Relaxed structures from a DFT study of IrAl (Pm-3m)

They can include metastable forms and reference structures, such as a clean host or a free molecule. Learned potentials proposed many of the starting structures, and made any amorphous part.

A crystal (1 Al and 1 Ir atoms), relaxed in rev-vdW-DF2:
2
Lattice="3.0063 0 0 0 3.0063 0 0 0 3.0063" pbc="T T T"
Al 0 0 0
Ir 1.503 1.503 1.503

A crystal (1 Al and 1 Ir atoms), relaxed in r2SCAN+rVV10:
2
Lattice="2.9869 0 0 0 2.9869 0 0 0 2.9869" pbc="T T T"
Al 0 0 0
Ir 1.493 1.493 1.493

A crystal (1 Al and 1 Ir atoms), relaxed in optB88-vdW:
2
Lattice="3.0163 0 0 0 3.0163 0 0 0 3.0163" pbc="T T T"
Al 0 0 0
Ir 1.508 1.508 1.508

A crystal (1 Al and 1 Ir atoms), relaxed in RPBE:
2
Lattice="3.0311 0 0 0 3.0311 0 0 0 3.0311" pbc="T T T"
Al 0 0 0
Ir 1.516 1.516 1.516
